Relaxed surfaces of YNd2In3O9 (P63cm)

Miller indices refer to the conventional cell with roughly a = 6.4 Å, c = 12.4 Å. A slab's termination, or an adsorbate's site, needn't be the most stable one. Unless it was free, the lattice is the bulk crystal's, which may come from another functional.

A (11-20) slab (24 In, 16 Nd, 72 O and 8 Y atoms), relaxed in r2SCAN+rVV10:
120
Lattice="11.0941 0 0 0 12.3326 0 0 0 27.7327" pbc="T T F"
O 0 1.906 7.814
O 3.666 10.37 8.025
O 7.428 10.37 8.025
O 3.891 2.042 8.089
O 7.203 2.042 8.089
O 0 10.256 8.085
In 3.74 0.038 8.224
In 7.354 0.038 8.224
In 0 12.249 8.177
Nd 1.83 2.79 9.088
Nd 9.264 2.79 9.088
Y 5.547 3.27 9.135
O 5.547 5.577 9.104
O 1.864 6.632 9.137
O 9.23 6.632 9.137
Nd 1.898 9.075 9.068
Nd 9.196 9.075 9.068
O 1.857 0.263 9.211
O 9.237 0.263 9.211
Y 5.547 9.669 9.198
O 5.547 12.036 9.299
O 0 4.08 9.934
In 0 6.21 10.017
In 3.73 6.151 9.975
In 7.364 6.151 9.975
O 3.981 8.286 9.985
O 7.113 8.286 9.985
O 3.53 4.033 10.154
O 7.564 4.033 10.154
O 0 8.351 10.319
O 5.547 2.112 11.025
O 1.986 10.235 11.121
O 9.108 10.235 11.121
O 1.634 2.078 11.295
O 9.46 2.078 11.295
In 1.843 12.31 11.319
In 9.251 12.31 11.319
In 5.547 0.032 11.379
O 5.547 10.283 11.389
Y 0 3.37 12.24
O 0 5.792 12.171
O 3.707 6.418 12.192
O 7.387 6.418 12.192
Y 0 9.477 12.23
Nd 3.678 2.94 12.28
Nd 7.416 2.94 12.28
Nd 3.709 8.99 12.258
Nd 7.385 8.99 12.258
O 0 11.907 12.303
O 3.676 0.327 12.359
O 7.418 0.327 12.359
O 5.547 4.081 13.226
In 1.83 6.17 13.219
In 9.264 6.17 13.219
O 1.649 8.25 13.193
O 9.445 8.25 13.193
In 5.547 6.142 13.288
O 1.912 4.1 13.4
O 9.182 4.1 13.4
O 5.547 8.208 13.602
O 0 2.041 14.131
O 3.635 10.266 14.332
O 7.459 10.266 14.332
In 0 12.308 14.445
In 3.717 0.003 14.514
In 7.377 0.003 14.514
O 3.898 2.084 14.54
O 7.196 2.084 14.54
O 0 10.248 14.507
O 5.547 5.741 15.43
O 1.871 6.493 15.374
O 9.223 6.493 15.374
O 1.84 0.251 15.54
O 9.254 0.251 15.54
Nd 1.838 2.823 15.474
Nd 9.256 2.823 15.474
Y 5.547 3.31 15.503
Nd 1.869 9.106 15.453
Nd 9.225 9.106 15.453
Y 5.547 9.536 15.493
O 5.547 11.959 15.562
O 0 4.116 16.343
In 3.704 6.144 16.414
In 7.39 6.144 16.414
In 0 6.198 16.354
O 3.913 8.244 16.438
O 7.181 8.244 16.438
O 3.561 4.069 16.611
O 7.534 4.069 16.611
O 0 8.278 16.708
O 5.547 2.184 17.414
O 2.017 10.199 17.579
O 9.077 10.199 17.579
In 5.547 0.044 17.715
O 1.566 2.119 17.748
O 9.528 2.119 17.748
O 5.547 10.247 17.799
In 1.817 12.317 17.757
In 9.277 12.317 17.757
O 0 5.87 18.433
Y 0 3.503 18.535
O 3.69 6.429 18.521
O 7.404 6.429 18.521
O 3.683 0.466 18.596
O 7.411 0.466 18.596
Nd 3.717 8.956 18.645
Nd 7.377 8.956 18.645
Y 0 9.436 18.597
O 0 11.743 18.629
Nd 3.649 2.908 18.665
Nd 7.445 2.908 18.665
In 1.807 6.204 19.509
In 9.287 6.204 19.509
O 5.547 4.09 19.647
In 5.547 6.083 19.556
O 1.656 8.208 19.644
O 9.438 8.208 19.644
O 1.881 4.203 19.708
O 9.213 4.203 19.708
O 5.547 8.072 19.919

A (21-30) slab (30 In, 20 Nd, 90 O and 10 Y atoms), relaxed in r2SCAN+rVV10:
150
Lattice="12.3326 0 0 0 16.9465 0 0 0 26.844" pbc="T T F"
O 2.09 13.538 7.928
O 10.374 13.795 7.871
In 0.072 13.801 8.085
O 10.371 10.073 8.58
O 2.041 10.281 8.579
O 6.59 15.555 8.572
Nd 8.982 15.579 8.609
O 0.419 15.781 8.631
Nd 2.828 15.748 8.666
In 0.04 10.182 8.762
O 4.2 0.625 9.122
O 1.894 6.43 9.051
O 10.245 6.523 9.309
Y 3.237 12.102 9.293
O 5.552 12.072 9.259
In 6.207 0.518 9.351
O 8.22 0.78 9.356
In 12.238 6.509 9.43
Y 9.698 12.122 9.374
O 12.052 12.175 9.446
In 6.12 13.971 9.833
O 10.367 2.97 9.925
O 8.287 13.805 9.858
O 3.994 14.276 9.942
Nd 2.783 8.463 9.975
O 6.636 8.513 9.978
Nd 9.074 8.542 9.952
O 1.996 2.687 10.068
O 0.254 8.527 10.1
In 0.004 2.832 10.182
In 6.145 10.483 10.487
O 8.286 10.762 10.456
O 10.207 15.979 10.512
Nd 9.081 4.845 10.617
Nd 2.771 4.875 10.628
O 6.627 4.886 10.623
In 12.315 16.164 10.634
O 4.03 10.321 10.706
O 2.105 16.376 10.733
O 0.253 4.892 10.795
O 4.077 6.819 11.114
Y 9.46 1.233 11.198
Y 3.35 1.26 11.237
In 6.198 6.86 11.192
O 2.104 12.468 11.158
O 11.905 1.13 11.405
O 5.791 1.219 11.351
In 0.034 12.538 11.506
O 10.289 12.536 11.522
O 8.329 6.933 11.556
O 8.281 2.99 11.906
In 6.184 3.268 11.87
O 6.416 14.504 11.948
O 4.082 3.371 11.98
O 10.238 8.998 11.958
Nd 2.918 14.544 12.078
Nd 9.009 14.516 12.055
O 0.312 14.576 12.061
O 2.073 8.677 12.177
In 12.314 8.891 12.187
O 8.237 16.707 12.526
O 10.235 5.164 12.657
O 6.427 10.889 12.657
In 6.156 16.536 12.682
O 2.08 5.46 12.77
O 0.313 10.895 12.837
Nd 2.918 10.892 12.768
Nd 9.012 10.911 12.753
O 4.09 16.489 12.807
In 12.309 5.294 12.87
O 2.045 1.572 13.159
O 5.758 7.242 13.317
O 4.075 12.888 13.33
Y 3.34 7.251 13.42
Y 9.506 7.275 13.424
In 6.135 12.921 13.382
O 10.241 1.637 13.514
In 12.301 1.605 13.462
O 11.924 7.284 13.527
O 8.211 12.953 13.685
O 6.479 3.63 14.007
In 6.143 9.231 13.974
O 10.256 14.983 14.037
Nd 2.846 3.615 14.091
Nd 9.084 3.634 14.076
O 8.247 9.066 14.074
O 0.261 3.637 14.187
O 4.069 9.362 14.187
In 12.322 14.936 14.162
O 2.07 14.765 14.318
In 6.148 5.635 14.657
O 8.24 5.849 14.667
Nd 2.842 0.01 14.789
O 6.478 16.896 14.783
Nd 9.084 16.928 14.766
O 0.25 0.021 14.896
O 4.072 5.528 14.886
O 10.248 11.155 14.864
O 2.115 11.536 14.938
In 0.018 11.258 14.974
O 4.123 1.989 15.322
In 6.201 1.988 15.338
O 2.163 7.592 15.288
O 5.738 13.396 15.439
O 11.957 13.307 15.493
Y 3.294 13.293 15.646
Y 9.516 13.266 15.607
O 8.271 2.057 15.686
In 0.032 7.666 15.652
O 10.243 7.707 15.73
O 6.419 9.633 16.049
O 10.196 4.205 16.138
O 8.272 15.096 16.111
O 0.46 9.64 16.221
Nd 2.914 9.681 16.227
Nd 8.938 9.65 16.216
In 6.149 15.308 16.21
O 4.041 15.493 16.332
O 2.12 3.763 16.388
In 12.311 4.043 16.357
O 6.421 5.999 16.744
In 6.17 11.693 16.662
O 8.163 11.838 16.776
O 10.161 0.25 16.902
O 0.469 6.012 16.866
Nd 2.908 5.984 16.892
Nd 8.949 6.063 16.869
O 4.201 11.556 16.919
In 12.286 0.555 17.011
O 2.12 0.721 16.986
O 5.886 2.35 17.398
In 6.072 8.016 17.414
Y 3.532 2.404 17.47
O 4.079 8.002 17.535
O 2.053 13.745 17.488
In 0.041 14.008 17.493
Y 9.403 2.424 17.551
O 11.719 2.453 17.586
O 10.367 13.901 17.722
O 8.06 8.096 17.793
In 6.207 4.344 18.082
O 6.585 15.691 18.213
Nd 8.995 15.724 18.179
Nd 2.816 15.893 18.235
O 8.208 4.244 18.265
O 4.205 4.453 18.264
O 0.424 15.917 18.272
In 6.238 0.725 18.759
O 8.256 0.988 18.916
O 4.207 0.73 18.973

A (10-10) slab (12 In, 8 Nd, 36 O and 4 Y atoms), relaxed in r2SCAN+rVV10:
60
Lattice="6.4052 0 0 0 12.3326 0 0 0 24.9533" pbc="T T F"
O 4.471 4.2 7.814
O 1.934 10.366 7.814
O 6.294 0.417 7.911
O 0.111 6.583 7.911
O 2.227 2.042 7.997
Nd 6.34 2.816 7.962
O 4.178 8.209 7.997
Nd 0.066 8.983 7.962
In 1.95 0.036 8.063
In 4.455 6.203 8.063
Y 3.194 3.323 9.604
O 0.941 4.037 9.638
Y 3.211 9.489 9.604
O 5.465 10.203 9.638
O 5.094 2.109 9.726
In 1.117 6.147 9.678
O 1.312 8.275 9.726
In 5.288 12.314 9.678
O 3.19 5.76 9.764
O 3.215 11.926 9.764
O 2.255 2.062 11.331
O 4.15 8.228 11.331
O 6.385 0.268 11.522
O 0.021 6.435 11.522
Nd 0.002 2.885 11.584
In 4.271 6.149 11.568
Nd 6.403 9.051 11.584
In 2.134 12.316 11.568
O 4.335 4.084 11.653
O 2.07 10.25 11.653
O 1.133 4.084 13.3
O 5.272 10.25 13.3
O 3.182 0.268 13.431
Nd 3.205 2.885 13.369
In 1.069 6.149 13.385
O 3.223 6.435 13.431
Nd 3.2 9.051 13.369
In 5.337 12.316 13.385
O 5.457 2.062 13.623
O 0.948 8.228 13.623
O 1.891 2.109 15.227
O 6.393 5.76 15.189
O 4.514 8.275 15.227
O 0.012 11.926 15.189
Y 6.396 3.323 15.349
O 4.143 4.037 15.315
In 4.319 6.147 15.275
Y 0.009 9.489 15.349
O 2.262 10.203 15.315
In 2.086 12.314 15.275
In 5.153 0.036 16.89
In 1.252 6.203 16.89
O 3.092 0.417 17.042
O 5.43 2.042 16.956
Nd 3.137 2.816 16.991
O 3.314 6.583 17.042
O 0.975 8.209 16.956
Nd 3.268 8.983 16.991
O 1.268 4.2 17.139
O 5.137 10.366 17.139
